Relaxed crystal structures

YbCu5 (P6/mmm), relaxed in r2SCAN:
{"group": "P6/mmm", "cell": {"a": 5, "c": 4.01}, "sites": [["Yb", "1a", 0, 0, 0], ["Cu", "2c", "1/3", "2/3", 0], ["Cu", "3g", 0.5, 0, 0.5]]}

LaCu2 (P6/mmm), relaxed in r2SCAN:
{"group": "P6/mmm", "cell": {"a": 4.297, "c": 3.872}, "sites": [["La", "1a", 0, 0, 0], ["Cu", "2d", "1/3", "2/3", 0.5]]}

BaCu2 (P6/mmm), relaxed in r2SCAN:
{"group": "P6/mmm", "cell": {"a": 4.357, "c": 4.479}, "sites": [["Ba", "1a", 0, 0, 0], ["Cu", "2d", "1/3", "2/3", 0.5]]}

BaLa2Cu6 (P6/mmm), relaxed in r2SCAN:
{"group": "P6/mmm", "cell": {"a": 4.309, "c": 12.302}, "sites": [["Ba", "1a", 0, 0, 0], ["La", "2e", 0, 0, 0.3425], ["Cu", "4h", "1/3", "2/3", 0.1906], ["Cu", "2d", "1/3", "2/3", 0.5]]}

SrLa2Cu6 (P6/mmm), relaxed in r2SCAN:
{"group": "P6/mmm", "cell": {"a": 4.277, "c": 12.053}, "sites": [["Sr", "1a", 0, 0, 0], ["La", "2e", 0, 0, 0.3379], ["Cu", "4h", "1/3", "2/3", 0.1794], ["Cu", "2d", "1/3", "2/3", 0.5]]}

BaLa2Cu6 (P6/mmm), relaxed in r2SCAN:
{"group": "P6/mmm", "cell": {"a": 4.315, "c": 24.475}, "sites": [["Ba", "2e", 0, 0, 0.0918], ["La", "2e", 0, 0, 0.2639], ["La", "2e", 0, 0, 0.4214], ["Cu", "2c", "1/3", "2/3", 0], ["Cu", "4h", "1/3", "2/3", 0.1877], ["Cu", "4h", "1/3", "2/3", 0.3422], ["Cu", "2d", "1/3", "2/3", 0.5]]}

Ba2Cu3Si (P6/mmm), relaxed in r2SCAN:
{"group": "P6/mmm", "cell": {"a": 8.503, "c": 4.802}, "sites": [["Ba", "1a", 0, 0, 0], ["Ba", "3f", 0.5, 0, 0], ["Cu", "6m", 0.171, 0.342, 0.5], ["Si", "2d", "1/3", "2/3", 0.5]]}

BaCu (P6/mmm), relaxed in r2SCAN:
{"group": "P6/mmm", "cell": {"a": 4.445, "c": 8.63}, "sites": [["Ba", "2e", 0, 0, 0.2387], ["Cu", "2c", "1/3", "2/3", 0]]}

BaLa2Cu6 (P6/mmm), relaxed in r2SCAN:
{"group": "P6/mmm", "cell": {"a": 7.516, "c": 3.995}, "sites": [["Ba", "1a", 0, 0, 0], ["La", "2c", "1/3", "2/3", 0], ["Cu", "6k", 0.3388, 0, 0.5]]}

Ba2La5Cu12 (P6/mmm), relaxed in r2SCAN:
{"group": "P6/mmm", "cell": {"a": 4.317, "c": 27.97}, "sites": [["La", "1a", 0, 0, 0], ["La", "2e", 0, 0, 0.1377], ["La", "2e", 0, 0, 0.275], ["Ba", "2e", 0, 0, 0.4201], ["Cu", "4h", "1/3", "2/3", 0.0688], ["Cu", "4h", "1/3", "2/3", 0.2069], ["Cu", "4h", "1/3", "2/3", 0.3429]]}

Ba2La5Cu12 (R-3m), relaxed in r2SCAN:
{"group": "R-3m", "cell": {"a": 4.326, "c": 82.997}, "sites": [["La", "3a", 0, 0, 0], ["La", "6c", 0, 0, 0.0462], ["La", "6c", 0, 0, 0.0923], ["Ba", "6c", 0, 0, 0.141], ["Cu", "6c", 0, 0, 0.3564], ["Cu", "6c", 0, 0, 0.3102], ["Cu", "6c", 0, 0, 0.4028], ["Cu", "6c", 0, 0, 0.2639], ["Cu", "6c", 0, 0, 0.4483], ["Cu", "6c", 0, 0, 0.2183]]}
